Relaxed structures: amorphous Si38Y34Al28 oxide

A learned potential made each cell by melting and quenching, and DFT then relaxed it at 0 K.

A cell of the glass, with its volume free (Al10O61Si14Y12), relaxed in r2SCAN+rVV10:
97
Lattice="10.7906 0 0 0 10.7906 0 0 0 10.7906" pbc="T T T"
Al 6.826 8.142 0.032
O 5.165 4.842 0.068
O 10.433 3.337 0.177
O 8.14 1.146 0.321
O 1.355 10.343 0.282
Al 4.399 6.312 0.701
O 5.429 7.711 0.948
O 2.244 3.384 1.042
O 7.428 9.419 1.127
O 5.691 0.543 1.164
Y 4.559 2.619 1.159
O 8.072 4.428 1.242
Si 7.259 0.237 1.326
Y 9.516 8.344 1.41
O 10.213 6.248 1.509
Si 1.154 0.089 1.792
Y 9.346 2.539 1.864
O 0.593 1.613 1.993
Y 4.521 9.603 2.133
O 3.713 5.791 2.237
O 2.871 8.302 2.285
O 10.697 10.039 2.498
O 2.614 0.185 2.57
O 5.91 3.65 2.602
O 8.008 0.65 2.748
Si 7.296 4.516 2.677
Al 1.609 2.962 2.764
O 0.208 4.061 2.901
Si 10.745 5.665 2.919
Si 2.826 6.93 3.071
O 3.382 2.923 3.226
O 1.335 6.392 3.282
O 6.824 5.878 3.447
O 4.893 0.802 3.585
O 8.284 3.554 3.565
O 8.633 8.845 3.591
Al 9.301 10.431 3.595
Al 3.15 1.253 3.995
O 9.681 6.213 4.05
Y 4.706 4.834 4.137
O 5.444 9.158 4.21
O 1.544 1.978 4.442
O 3.569 6.865 4.502
O 9.535 0.979 4.7
Y 7.466 2.063 4.942
Y 7.189 7.786 4.859
Si 5.209 10.637 4.871
O 3.673 0.16 5.522
Al 0.298 1.285 5.456
Si 10.163 6.472 5.6
O 5.813 3.463 5.704
O 0.875 10.479 5.741
O 6.397 0.374 5.762
O 0.004 7.972 5.764
O 0.412 5.341 5.927
O 5.837 6.426 6.037
O 3.429 4.667 6.089
O 8.422 3.242 6.516
O 8.764 6.602 6.472
Y 3.774 6.902 6.644
Si 0.791 9.124 6.561
O 0.095 2.345 6.841
O 2.355 8.701 6.811
Al 4.521 3.555 6.894
Y 7.219 5.028 6.941
O 7.511 9.035 6.913
Al 3.305 10.169 7.09
Y 1.49 4.167 7.25
O 4.834 9.333 7.37
O 3.391 2.431 7.551
Si 9.565 2.93 7.647
Si 6.35 9.648 7.908
O 0.056 9.382 7.994
O 2.225 6.126 8.082
O 5.265 4.452 8.197
O 10.065 4.32 8.328
O 2.481 0.192 8.392
Y 8.882 8.298 8.531
O 6.601 0.288 8.589
O 8.935 1.883 8.66
Si 2.889 1.677 8.928
O 7.423 5.116 9.181
O 6.631 8.585 9.164
O 1.611 2.716 9.284
Al 7.482 1.48 9.484
Si 6.073 4.312 9.621
Si 1.895 6.523 9.619
O 0.799 7.695 9.825
Al 0.55 9.479 9.76
O 6.394 2.782 9.973
O 3.832 1.677 10.177
O 1.147 5.165 10.192
O 3.265 6.858 10.338
O 9.666 9.442 10.261
Y 9.345 5.207 10.405
Si 1.196 3.577 10.625
O 8.321 7.228 10.597

A cell of the glass, with its volume free (Al11O64Si14Y13), relaxed in r2SCAN+rVV10:
102
Lattice="10.8739 0 0 0 10.8739 0 0 0 10.8739" pbc="T T T"
Y 5.755 8.671 0.203
O 10.734 1.864 0.267
Si 4.564 0.578 0.491
Al 10.196 5.666 0.58
O 1.164 10.378 0.59
O 6.331 2.894 0.919
O 8.871 0.079 1.046
O 5.25 5.439 0.978
O 0.78 6.657 1.026
O 0.354 4.242 1.055
O 5.882 10.798 1.149
O 3.583 1.354 1.524
Si 10.763 2.74 1.627
O 3.439 7.867 1.764
O 9.67 8.509 1.79
Y 4.356 3.415 1.934
Al 1.437 5.376 2.044
O 9.19 5.752 1.99
Y 7.604 4.275 2.237
O 3.121 5.21 2.165
O 6.026 7.699 2.203
Si 9.255 9.995 2.239
O 9.375 2.867 2.494
Al 4.527 6.383 2.472
Y 1.875 0.27 2.566
O 1.08 2.253 2.572
Al 9.559 7.188 2.889
O 7.723 9.672 2.903
O 4.001 10.047 3.137
Si 3.303 8.588 3.239
O 10.328 10.665 3.275
O 5.504 2.305 3.448
Si 6.945 8.304 3.411
Y 5.951 0.174 3.54
O 5.584 5.004 3.461
O 1.786 9.071 3.547
O 0.93 5.043 3.706
O 8.008 7.158 3.8
O 3.952 7.312 4.064
O 3.08 3.296 4.228
O 10.619 7.401 4.218
O 7.702 3.951 4.524
Y 9.365 2.369 4.75
Si 1.692 3.968 4.736
O 6.129 8.907 4.651
Al 4.484 2.489 4.846
Si 6.26 4.603 4.953
O 7.71 0.773 5.074
Y 0.268 9.48 5.111
O 0.656 2.85 5.238
O 4.381 0.797 5.268
Al 0.622 6.327 5.283
O 8.925 9.186 5.519
O 6.399 5.982 5.765
O 1.823 0.292 5.917
O 5.357 3.576 5.921
O 1.875 5.153 5.881
O 9.972 5.489 5.865
Y 8.333 7.07 6.045
O 10.055 0.532 6.092
Y 4.978 7.64 6.149
Si 8.577 10.679 6.057
O 3.455 9.245 6.327
Si 3.382 10.855 6.274
O 0.989 7.745 6.407
O 9.685 3.031 7.047
Y 0.8 1.802 7.246
Si 9.712 4.609 7.232
O 6.797 8.133 7.449
O 3.468 6.9 7.48
O 2.612 3.131 7.622
Al 2.271 8.195 7.583
O 8.003 10.466 7.57
O 3.863 0.619 7.698
O 8.361 5.326 7.794
Y 2.297 5.232 8.119
O 9.289 8.067 8.059
O 0.012 5.164 8.227
Y 4.682 2.848 8.276
Si 7.908 8.974 8.256
Al 10.411 6.884 8.784
O 2.342 9.449 8.787
O 1.232 7.221 9.058
Al 3.135 0.091 9.219
O 6.578 3.764 9.176
O 1.615 1.059 9.36
O 4.105 4.757 9.469
Al 7.812 5.292 9.495
O 10.121 10.805 9.506
O 6.481 6.403 9.85
O 7.572 9.396 9.815
O 7.657 1.493 9.879
O 4.473 1.462 9.989
O 9.366 6.29 10.07
Al 8.516 0.055 10.241
Si 4.971 5.887 10.283
O 4.17 7.315 10.266
Si 0.449 0.534 10.396
Si 7.219 2.91 10.421
O 3.877 10.082 10.686
O 8.354 4.086 10.816
Y 2.135 8.289 10.813

A cell of the glass, with its volume free (Al10O61Si14Y12), relaxed in r2SCAN+rVV10:
97
Lattice="10.779 0 0 0 10.779 0 0 0 10.779" pbc="T T T"
O 1.013 9.408 0.196
O 1.192 1.307 0.299
Al 2.06 8.057 0.325
Y 10.755 5.65 0.375
O 9.61 10.743 0.582
O 7.618 2.866 0.909
O 5.782 7.754 0.979
O 4.452 0.248 1.143
O 4.126 5.432 1.203
Si 7.309 7.612 1.375
O 3.353 8.633 1.517
O 1.597 6.861 1.636
O 0.824 4.133 1.771
Al 4.384 7.177 1.762
O 7.914 9.037 1.824
Al 1.783 1.499 2.049
Si 8.978 10.224 1.978
O 9.771 6.544 2.08
Si 3.735 10.066 2.247
O 2.955 2.753 2.519
Al 7.681 2.436 2.591
O 7.302 6.502 2.602
O 2.328 10.75 2.633
O 8.221 0.7 2.679
O 9.196 3.759 2.74
O 5.944 2.222 2.909
Si 10.771 3.401 2.939
Y 2.636 5.058 2.926
O 0.246 1.803 3.002
O 10.088 9.765 3.091
Al 8.755 5.576 3.192
Y 0.338 7.795 3.301
Al 4.415 2.777 3.507
O 4.14 6.937 3.5
O 4.756 9.834 3.467
O 4.39 4.399 4.108
Y 6.151 0.413 4.335
O 0.652 3.993 4.337
O 7.609 4.665 4.31
Y 5.909 5.965 4.424
O 9.846 6.152 4.509
O 7.903 2.115 4.555
O 1.587 6.297 4.628
Y 9.599 0.577 4.7
O 4.279 1.727 4.877
O 1.848 9.046 5.12
O 7.885 10.014 5.117
Si 0.306 5.361 5.194
Si 7.882 3.505 5.442
Y 3.313 7.455 5.677
O 7.125 7.549 5.74
O 9.332 3.611 6.064
Si 8.146 8.777 6.16
O 0.521 0.216 6.294
O 9.731 8.516 6.272
Si 1.872 10.083 6.339
Si 4.223 1.457 6.467
O 6.669 3.638 6.49
O 5.068 6.266 6.452
O 3.096 0.299 6.576
O 5.697 0.784 6.673
O 0.267 5.401 6.78
O 9.064 0.841 7.02
Al 6.098 7.654 7.293
O 2.412 6.626 7.41
O 4.623 8.655 7.406
O 3.838 2.689 7.457
Si 10.537 0.864 7.634
O 7.392 9.073 7.626
Y 5.203 4.496 7.723
Y 0.286 7.457 7.69
O 1.891 9.236 7.745
O 0.456 2.281 7.852
Y 9.804 4.045 8.131
Y 7.2 0.545 8.201
O 6.643 6.438 8.561
O 9.354 6.46 8.601
Al 3.504 9.274 8.623
O 10.693 0.032 9.021
O 8.125 2.55 8.993
Al 2.711 6.412 9.079
Y 2.1 2.764 9.22
O 3.577 0.086 9.411
O 3.484 4.847 9.368
Si 7.997 6.334 9.45
O 0.615 4.198 9.634
O 1.167 6.934 9.827
O 3.393 7.915 9.802
O 6.023 0.972 9.905
O 5.965 3.999 9.896
O 8.358 4.81 10.06
Si 7.461 3.376 10.215
Si 4.533 0.919 10.46
O 3.891 2.478 10.616
Si 0.289 10.772 10.629
Al 4.434 4.204 10.754
O 8.108 7.25 10.768

A cell of the glass, with its volume free (Al11O64Si14Y13), relaxed in r2SCAN+rVV10:
102
Lattice="10.9011 0 0 0 10.9011 0 0 0 10.9011" pbc="T T T"
O 3.266 0.733 0.129
O 7.408 3.988 0.175
O 4.583 6.979 0.216
O 8.486 9.576 0.26
Si 2.17 10.384 0.391
Y 2.33 7.144 0.662
Al 8.598 0.336 0.792
O 0.942 2.827 0.763
O 5.406 10.178 0.943
Y 3.973 2.989 1.095
O 9.532 4.754 1.212
O 0.361 6.819 1.532
O 2.302 9.126 1.509
O 9.998 0.003 1.755
Al 5.006 6.266 1.821
O 5.273 4.522 1.888
Y 9.717 8.462 1.861
O 1.66 0.414 1.955
O 7.419 0.71 2.006
Si 10.503 5.55 2.225
Si 5.988 0.062 2.289
Y 7.539 4.748 2.3
Al 1.071 2.961 2.526
O 6.522 6.744 2.586
O 4.868 1.217 2.71
O 3.44 6.678 2.656
Si 0.278 0.289 2.801
O 2.767 2.897 2.882
O 0.565 4.55 2.995
Y 3.4 10.165 3.104
O 9.42 6.299 3.215
O 5.683 9.833 3.441
O 0.164 1.755 3.555
O 8.587 8.866 3.571
O 0.157 9.884 3.791
O 8.458 3.747 4.097
Si 3.132 6.994 4.271
Y 6.702 8.099 4.344
O 2.857 8.582 4.467
Y 3.868 2.236 4.583
O 2.69 0.43 4.784
O 5.937 3.685 4.839
O 4.672 6.717 4.878
O 1.896 6.261 5.008
Al 9.458 9.561 4.983
O 3.484 4.274 5.192
Si 7.461 3.271 5.257
Al 4.953 5.076 5.439
Y 9.695 5.824 5.359
O 7.54 1.671 5.603
O 7.756 9.856 5.683
O 0.159 4.263 5.812
O 10.07 8.082 5.825
Y 1.503 9.834 5.832
Al 1.911 4.656 5.907
O 7.485 6.543 5.896
Y 10.797 2.073 5.956
O 10.27 10.779 6.057
Si 7.173 0.259 6.389
O 2.054 2.761 6.438
O 5.54 0.099 6.452
O 7.925 4.168 6.562
O 5.49 5.215 7.107
Si 7.104 5.53 7.134
O 3.258 9.748 7.333
O 1.263 0.736 7.56
O 2.263 5.184 7.578
Al 10.244 8 7.567
Si 4.443 10.788 7.65
O 3.848 1.41 7.834
Si 2.309 1.94 7.816
O 10.323 6.285 7.82
O 0.89 8.855 7.85
O 7.744 0.418 7.907
O 9.736 2.079 7.949
Al 0.931 5.774 8.513
O 4.21 7.674 8.51
O 7.551 5.864 8.6
Al 2.576 8.515 8.596
Si 8.364 1.707 8.697
O 9.179 8.829 8.714
Y 10.552 10.764 8.731
O 7.234 2.843 8.812
Y 4.003 5.587 8.927
O 5.158 10.392 9.06
O 2.013 2.699 9.21
O 1.836 6.989 9.401
O 0.28 4.58 9.663
O 6.662 8.322 9.753
O 4.997 3.957 9.872
Y 9.018 5.167 9.993
Al 4.945 8.415 9.954
Si 8.208 8.427 10.021
O 8.856 1.14 10.148
Si 6.358 3.198 10.15
O 3.125 9.212 10.184
Si 1.417 3.664 10.396
O 0.813 10.403 10.427
Al 4.902 0.345 10.558
O 5.79 1.821 10.837
O 8.918 7.184 10.816
O 2.625 4.668 10.866

A cell of the glass, with its volume free (Al10O61Si14Y12), relaxed in r2SCAN+rVV10:
97
Lattice="10.8554 0 0 0 10.8554 0 0 0 10.8554" pbc="T T T"
O 5.854 3.705 0.134
O 5.493 6.505 0.104
O 1.118 3.561 0.301
Y 7.942 2.545 0.486
Al 6.145 10.106 0.516
O 7.752 5.148 0.771
O 1.076 8 0.869
O 0.436 0.128 1.093
Si 3.6 0.398 1.112
O 10.146 5.949 1.242
O 4.343 1.887 1.298
O 4.608 9.994 1.307
O 2.308 5.644 1.379
Si 8.741 10.17 1.483
O 7.301 9.478 1.695
Y 0.36 2.305 1.769
Al 0.795 6.516 1.775
Si 8.949 5.128 1.884
Y 4.115 7.129 1.852
Al 5.265 3.224 1.988
O 9.417 3.575 2.032
O 8.743 0.852 2.15
O 9.745 9.091 2.117
O 2.585 0.302 2.369
O 6.912 2.86 2.38
O 4.86 4.968 2.494
Y 1.072 9.477 2.686
O 2.802 8.196 3.178
O 8.421 5.819 3.283
Al 7.653 1.692 3.44
O 0.409 7.086 3.395
O 1.582 2.651 3.483
Y 8.763 8.126 3.714
O 6.371 0.59 3.767
O 4.549 2.914 3.775
Si 4.454 4.51 4.026
Y 3.231 1.206 4.215
O 5.034 7.356 4.339
O 2.994 5.018 4.474
O 10.222 9.745 4.513
Al 1.692 3.863 4.71
O 1.853 10.26 4.805
O 8.388 2.549 4.861
O 0.207 4.829 4.903
Si 0.345 6.472 4.887
O 5.617 4.928 5.126
O 7.319 9.119 5.102
Al 6.228 10.586 5.219
Y 8.557 4.88 5.328
Y 3.203 8.316 5.338
O 9.713 6.949 5.411
Si 5.479 6.485 5.631
Si 0.395 10.356 5.57
O 4.451 10.559 5.617
O 0.212 1.07 6.016
O 2.27 2.742 5.964
O 1.371 7.069 5.959
O 7.053 6.785 6.125
O 7.028 0.626 6.464
Al 8.036 2.015 6.534
Si 7.321 8.386 6.581
O 4.463 6.83 6.822
O 0.543 9.482 6.919
Si 1.322 1.866 6.952
O 7.633 3.709 7.085
O 6.041 9.03 7.313
Al 4.043 10.809 7.358
O 2.363 0.716 7.521
O 8.588 8.642 7.524
O 9.188 5.626 7.608
Y 10.452 7.506 7.582
O 3.293 9.295 7.889
O 8.837 1.453 8.015
O 0.553 2.784 8.008
O 5.114 0.913 8.301
Si 8.143 4.651 8.347
Al 1.62 9.928 8.307
Y 7.159 10.711 8.611
Al 9.983 2.426 8.912
Y 4.863 7.795 8.941
O 6.872 5.36 9.108
O 1.056 8.369 9.085
O 0.442 0.039 9.185
O 8.864 3.715 9.453
Y 4.353 2.251 9.87
O 1.375 6.001 9.915
O 6.176 9.186 9.904
O 3.391 4.216 10.011
Si 1.74 7.565 10.297
Si 10.533 0.199 10.542
O 3.071 0.559 10.462
O 9.992 1.764 10.549
O 3.311 7.801 10.495
O 6.657 0.852 10.687
Si 6.414 5.242 10.706
O 9.105 10.235 10.707
Si 2.099 4.755 10.773

A cell of the glass, with its volume free (Al10O64Si14Y14), relaxed in r2SCAN+rVV10:
102
Lattice="10.9994 0 0 0 10.9994 0 0 0 10.9994" pbc="T T T"
O 9.484 4.964 0.242
O 7.876 2.69 0.395
O 4.778 7.307 0.469
O 9.55 7.578 0.528
Y 0.698 8.082 0.568
O 6.096 0.743 0.738
Al 9.556 3.215 0.689
O 7.198 8.953 0.835
Y 5.092 9.527 0.783
O 1.941 4.19 0.946
O 0.965 10.322 0.948
O 3.511 0.217 0.973
O 10.533 1.841 1.136
Al 4.579 1.574 1.178
O 7.352 6.14 1.154
Si 8.961 6.236 1.174
O 5.272 4.841 1.825
Al 5.768 6.561 1.783
Si 2.299 10.524 1.841
O 8.947 10.729 1.921
O 2.909 9.024 1.973
O 1.593 6.599 2.116
Si 7.866 9.603 2.17
Si 1.826 5.023 2.291
O 9.237 3.488 2.506
O 4.395 2.478 2.615
O 9.695 6.03 2.64
O 6.493 10.091 2.93
O 8.5 8.354 2.995
Si 4.562 4.006 3.052
O 5.275 7.596 3.116
O 2.117 0.43 3.172
Y 9.634 1.295 3.22
O 0.651 4.344 3.233
O 3.152 4.892 3.28
Si 10.015 4.608 3.351
Y 2.866 7.666 3.785
Al 5.757 9.009 4.067
O 7.468 6.217 4.222
O 0.925 8.648 4.245
O 5.367 4.085 4.428
Si 8.315 7.529 4.357
O 4.235 9.641 4.498
Si 1.943 1.129 4.626
O 8.01 2.11 4.609
O 0.339 1.537 4.741
O 9.749 4.423 4.916
O 2.707 2.505 4.986
O 9.341 10.561 5.042
O 7.292 8.688 5.208
Y 7.427 4.378 5.282
O 9.629 7.583 5.272
O 0.984 6.287 5.425
Si 0.261 7.738 5.374
Y 0.987 4.049 5.59
O 2.143 0.023 5.859
O 3.003 7.972 6.024
Al 3.372 9.682 6.004
Si 8.234 9.872 5.978
Si 7.739 1.587 6.105
O 7.089 0.023 6.297
Y 4.344 3.51 6.348
Y 10.79 0.414 6.669
O 6.451 2.432 6.663
O 2.668 4.698 6.798
O 5.571 5.276 6.892
O 9.054 1.639 7.029
O 0.45 8.315 6.957
O 8.083 5.471 7.071
O 0.799 2.49 7.33
O 4.525 9.905 7.293
O 8.981 9.559 7.397
Y 2.199 6.647 7.545
O 3.796 1.771 7.759
Si 6.686 6.013 7.77
O 6.592 7.647 7.95
Y 5.613 0.687 8.055
O 0.283 4.9 8.142
Al 2.166 1.586 8.233
Al 10.241 8.512 8.182
Al 5.166 8.624 8.313
O 1.021 0.365 8.676
Si 0.465 3.399 8.695
O 3.953 7.491 8.713
O 9.299 7.23 8.809
Y 9.201 5.171 8.947
O 6.921 5.402 9.291
O 6.449 2.051 9.509
O 1.881 2.97 9.45
O 10.221 2.99 9.645
O 5.805 9.716 9.577
O 10.42 9.346 9.718
Y 8.101 8.859 9.89
O 3.958 5.049 10.04
O 1.875 7.059 10.132
O 8.328 0.215 10.193
Al 3.613 6.748 10.255
Y 10.635 0.422 10.497
Al 2.946 3.766 10.622
Si 7.266 1.323 10.717
Y 6.006 4.098 10.7
O 4.254 2.685 10.915
